Relaxed structures: Fm-3m YSb(100) on Pnnm CuSe2(101)

2 cells of YSb(100) on 1 of CuSe2(101), with [010] along [010]; the film is strained by +0.9% and +0.1% in the plane and +0.1% along its normal. The learned potential PET-MAD placed the film on the substrate, for up to three pairs of terminations. DFT then relaxed up to 6 Å on each side of the interface, with the rest of the substrate held and the rest of the film rigid, and the same atoms of each slab alone.

The interface (8 Cu, 8 Sb, 16 Se and 8 Y atoms), relaxed in r2SCAN+rVV10:
40
Lattice="6.1953 0 0 0 6.2471 0 0 0 35.84" pbc="T T F"
Se 0.744 2.771 6.823
Se 2.354 5.896 6.827
Cu 0.123 0.475 7.595
Cu 2.972 3.603 7.6
Se 3.843 1.189 7.83
Se 5.45 4.31 7.827
Se 0.748 0.565 9.962
Se 2.347 3.689 9.964
Cu 3.143 1.328 10.367
Cu 6.147 4.447 10.36
Se 5.468 2.075 10.982
Se 3.826 5.199 10.982
Se 2.409 1.479 12.849
Se 0.689 4.604 12.848
Cu 0.015 2.222 13.449
Cu 3.083 5.345 13.449
Se 3.809 2.98 13.947
Se 5.485 6.103 13.947
Se 0.774 2.342 15.888
Se 2.324 5.465 15.888
Cu 3.071 3.117 16.535
Cu 0.027 6.24 16.536
Se 3.825 0.76 16.894
Se 5.468 3.883 16.895
Sb 0.036 0.547 19.507
Sb 3.066 3.671 19.508
Y 3.092 0.539 19.67
Y 0.009 3.662 19.67
Y 6.194 0.527 22.647
Y 3.103 3.651 22.647
Sb 3.105 0.53 22.741
Sb 6.191 3.653 22.741
Sb 0.001 0.53 25.745
Sb 3.099 3.654 25.745
Y 3.099 0.527 25.824
Y 0.001 3.651 25.824
Y 6.193 0.528 28.731
Y 3.096 3.651 28.731
Sb 3.097 0.53 28.976
Sb 0 3.653 28.976

The slab of Pnnm CuSe2(101) alone (8 Cu and 16 Se atoms), relaxed in r2SCAN+rVV10:
24
Lattice="6.1953 0 0 0 6.2471 0 0 0 24" pbc="T T F"
Se 0.744 2.771 6.895
Se 2.354 5.896 6.899
Cu 0.123 0.475 7.667
Cu 2.972 3.603 7.672
Se 3.843 1.189 7.902
Se 5.45 4.31 7.899
Se 0.748 0.565 10.034
Se 2.347 3.689 10.037
Cu 3.143 1.328 10.439
Cu 6.147 4.447 10.432
Se 5.468 2.075 11.055
Se 3.826 5.199 11.055
Se 2.392 1.484 12.933
Se 0.705 4.608 12.932
Cu 0.06 2.251 13.566
Cu 3.037 5.375 13.567
Se 3.833 3.014 13.958
Se 5.46 6.138 13.957
Se 0.742 2.378 16.07
Se 2.356 5.501 16.07
Cu 3.222 3.069 16.335
Cu 6.069 6.192 16.334
Se 3.848 0.786 17.088
Se 5.444 3.91 17.088

The strained slab of Fm-3m YSb(100) alone (8 Sb and 8 Y atoms), relaxed in r2SCAN+rVV10:
16
Lattice="6.1953 0 0 0 6.2471 0 0 0 23.04" pbc="T T F"
Sb 6.194 0.554 6.782
Sb 3.096 3.678 6.782
Y 3.096 0.554 7.015
Y 6.194 3.677 7.015
Y 6.194 0.551 9.931
Y 3.096 3.675 9.931
Sb 3.096 0.551 10.017
Sb 6.194 3.675 10.017
Sb 6.192 0.549 13.025
Sb 3.095 3.672 13.025
Y 3.095 0.545 13.103
Y 6.192 3.669 13.103
Y 6.189 0.546 16.01
Y 3.091 3.67 16.01
Sb 3.093 0.548 16.255
Sb 6.191 3.672 16.255
